Relaxed crystal structures

Mn9Al (P4/nmm), relaxed in r2SCAN:
{"group": "P4/nmm", "origin": 2, "cell": {"a": 3.109, "c": 30.566}, "sites": [["Al", "2c", 0.25, 0.25, 0.0263], ["Mn", "2c", 0.25, 0.25, 0.9279], ["Mn", "2c", 0.25, 0.25, 0.1206], ["Mn", "2c", 0.25, 0.25, 0.8297], ["Mn", "2c", 0.25, 0.25, 0.2219], ["Mn", "2c", 0.25, 0.25, 0.7272], ["Mn", "2c", 0.25, 0.25, 0.3231], ["Mn", "2c", 0.25, 0.25, 0.6264], ["Mn", "2c", 0.25, 0.25, 0.4238], ["Mn", "2c", 0.25, 0.25, 0.5256]]}

Mn9Al (P4/mmm), relaxed in r2SCAN:
{"group": "P4/mmm", "cell": {"a": 3.119, "c": 15.199}, "sites": [["Al", "1a", 0, 0, 0], ["Mn", "2h", 0.5, 0.5, 0.101], ["Mn", "2g", 0, 0, 0.1961], ["Mn", "2h", 0.5, 0.5, 0.2969], ["Mn", "2g", 0, 0, 0.3983], ["Mn", "1d", 0.5, 0.5, 0.5]]}

Mn9Al (R-3m), relaxed in r2SCAN:
{"group": "R-3m", "cell": {"a": 4.371, "c": 26.797}, "sites": [["Al", "3a", 0, 0, 0], ["Mn", "6c", 0, 0, 0.1005], ["Mn", "6c", 0, 0, 0.1992], ["Mn", "6c", 0, 0, 0.2979], ["Mn", "6c", 0, 0, 0.3974], ["Mn", "3b", 0, 0, 0.5]]}

Mn9Al (P21), relaxed in r2SCAN:
{"group": "P2_1", "cell": {"a": 6.555, "b": 6.574, "c": 6.585, "beta": 90.58}, "sites": [["Al", "2a", 0.1244, 0.2022, 0.1997], ["Mn", "2a", 0.0589, 0.0709, 0.8178], ["Mn", "2a", 0.44, 0.9415, 0.3162], ["Mn", "2a", 0.8096, 0.322, 0.9387], ["Mn", "2a", 0.6901, 0.6878, 0.4352], ["Mn", "2a", 0.3782, 0.803, 0.6991], ["Mn", "2a", 0.4551, 0.1397, 0.953], ["Mn", "2a", 0.9564, 0.3749, 0.5469], ["Mn", "2a", 0.2061, 0.453, 0.8725], ["Mn", "2a", 0.7017, 0.0512, 0.6339]]}

Mn9Al (P4/m), relaxed in r2SCAN:
{"group": "P4/m", "cell": {"a": 6.047, "c": 3.891}, "sites": [["Al", "1a", 0, 0, 0], ["Mn", "4j", 0.3981, 0.2028, 0], ["Mn", "1d", 0.5, 0.5, 0.5], ["Mn", "4k", 0.1003, 0.2984, 0.5]]}
